Relaxed crystal structures

K3PO4 (I-42m), relaxed in r2SCAN:
{"group": "I-42m", "cell": {"a": 6.36, "c": 6.86}, "sites": [["P", "2a", 0, 0, 0], ["K", "2b", 0, 0, 0.5], ["K", "4d", 0, 0.5, 0.25], ["O", "8i", 0.1413, 0.1413, 0.13]]}

KCO2F (P-421m), relaxed in r2SCAN:
{"group": "P-42_1m", "cell": {"a": 5.55, "c": 4.575}, "sites": [["K", "2a", 0, 0, 0], ["C", "2c", 0, 0.5, 0.4945], ["F", "2c", 0, 0.5, 0.8201], ["O", "4e", 0.1448, 0.6448, 0.3997]]}

KH4BO4 (I41/a), relaxed in r2SCAN:
{"group": "I4_1/a", "origin": 1, "cell": {"a": 7.437, "c": 6.88}, "sites": [["B", "4a", 0, 0, 0], ["K", "4b", 0, 0, 0.5], ["O", "16f", 0.1532, 0.0641, 0.118], ["H", "16f", 0.1236, 0.1752, 0.1872]]}

KAl(OH)4 (I41/a), relaxed in r2SCAN:
{"group": "I4_1/a", "origin": 1, "cell": {"a": 7.848, "c": 7.215}, "sites": [["Al", "4a", 0, 0, 0], ["K", "4b", 0, 0, 0.5], ["O", "16f", 0.1683, 0.0801, 0.1358], ["H", "16f", 0.1451, 0.178, 0.2162]]}

KBr·2H2O (I-42d), relaxed in r2SCAN:
{"group": "I-42d", "cell": {"a": 8.265, "c": 6.841}, "sites": [["Br", "4a", 0, 0, 0], ["K", "4b", 0, 0, 0.5], ["O", "8d", 0.2994, 0.25, 0.125], ["H", "16e", 0.2252, 0.1789, 0.0554]]}

KH4BO4 (I-4), relaxed in r2SCAN:
{"group": "I-4", "cell": {"a": 5.849, "c": 5.659}, "sites": [["B", "2a", 0, 0, 0], ["K", "2c", 0, 0.5, 0.25], ["O", "8g", 0.1985, 0.0688, 0.1445], ["H", "8g", 0.2517, 0.9398, 0.238]]}

KCO2F (I41cd), relaxed in r2SCAN:
{"group": "I4_1cd", "cell": {"a": 5.981, "c": 17.053}, "sites": [["K", "8a", 0, 0, 0], ["C", "8a", 0, 0, 0.1785], ["F", "8a", 0, 0, 0.2649], ["O", "16b", 0.1344, 0.1342, 0.1523]]}

KPO2F2 (P-4), relaxed in r2SCAN:
{"group": "P-4", "cell": {"a": 6.57, "c": 4.224}, "sites": [["K", "1a", 0, 0, 0], ["K", "1d", 0.5, 0.5, 0.5], ["P", "2g", 0, 0.5, 0.7993], ["O", "4h", 0.1644, 0.6141, 0.9574], ["F", "4h", 0.1009, 0.3487, 0.5529]]}

KBF4 (I-4), relaxed in r2SCAN:
{"group": "I-4", "cell": {"a": 6.206, "c": 4.126}, "sites": [["B", "2a", 0, 0, 0], ["K", "2c", 0, 0.5, 0.25], ["F", "8g", 0.1653, 0.0861, 0.1924]]}
